Trigonal CaMgVI6 from first principles

This crystal was modelled from Mg2VI6 (P-31m; itself a constructed crystal) by replacing 50% of the Mg by Ca in an ordered pattern.

Method
HSE06+D3: hybrid DFT (VASP), gave the structure
r2SCAN+D3(BJ): meta-GGA DFT (our DFT code), relaxed for itself
r2SCAN+D3(BJ)+SOC: meta-GGA DFT (VASP), at the HSE06+D3 geometry

Computing times, on virtual CPUs of a shared AMD EPYC server
Method | k-points | One run
HSE06+D3 (VASP) | 2×2×2 | not given
r2SCAN+D3(BJ) (our DFT code) | 4×4×4 | 2.4 min on 1 CPU
r2SCAN+D3(BJ)-ATM (our DFT code) | 4×4×4 | 63 s on 1 CPU
r2SCAN+D3(BJ)+SOC (VASP) | 4×4×4 | not given
DSH (VASP) | 3×3×2 | not given
PBEsol+DMFT (w2dynamics) | 6×6×6 | not given
One run is the wall time to compute the 9-atom cell from scratch, at fixed geometry with those k-points, plus any analysis of its bands, orbitals and charges, which differs between methods. One run of DSH (VASP) leaves out the run for its permittivity. Semilocal runs correct the energies, forces and stresses of HSE06+D3 (VASP) for a coarse k-mesh, and a single run's time leaves them out. DMFT's k-points and times are for primitive cells, which can have fewer atoms, and one run covers its bands and all the iterations of its loop.

The formation energy's elemental references include the I2 molecule. HSE06+D3 (VASP): In tests on layered crystals, this functional mostly had a layer's own lattice within 1%, but put the layers 2 to 3% too far apart. The HSE06+D3 k-mesh is coarse, which can put its gap about 0.1 eV off. Bulk CaMgVI6 was computed with parallel spins. At its relaxed geometry under rVV10, the lower of two antiparallel starts ends within 15 meV per magnetic atom, so the true order is left open.

Structure
The crystal is trigonal (P312). Its primitive cell in POSCAR format:
CaMgVI6
1.0
7.3549 0 0
-3.6775 6.3696 0
0 0 7.1067
Ca Mg V I
1 1 1 6
Direct
0.3333 0.6667 0
0.6667 0.3333 0
0 0 0
0.328 0.0194 0.2354
0.6914 0.0194 0.7646
0.9806 0.3086 0.2354
0.9806 0.672 0.7646
0.6914 0.672 0.2354
0.328 0.3086 0.7646

Properties
Method | Band gap (eV) | Formation energy (eV/atom) | Spin moment per atom (μB) | Volume per atom (Å³)
HSE06+D3 | 3.97 | n/a | 0.33 | 36.99
r2SCAN+D3(BJ) | 2.35 | −1.542 | 0.33 | 35.81
r2SCAN+D3(BJ)+SOC | 2.32 | n/a | 0.33 | n/a

In HSE06+D3 the valence edge is mainly V d. The hybrid DSH in the program VASP disagrees on the band gap, giving 5.47 eV. All-electron LDA in the program FLEUR disagrees on the band gap, giving 1.02 eV. Dynamical mean-field theory (PBEsol+DMFT in w2dynamics; U = 5.8 eV and J = 0.64 eV on V d; a static U of 3 eV on I p) describes the paramagnet at 600 K. Such results depend on U and J, and a gap is typically 0.6 eV off. The paramagnet is an insulator, whose states are 86% V d just below the gap and 83% just above. It has a gap of about 2.8 eV and unscreened d moments of up to 3.0 μB.

Stability
At 0 K, HSE06+D3 finds no imaginary vibration at the zone centre. Its HSE06+D3 energy of mixing from Mg2VI6 and Ca2VI6 in the P-31m structure is +5 meV/atom.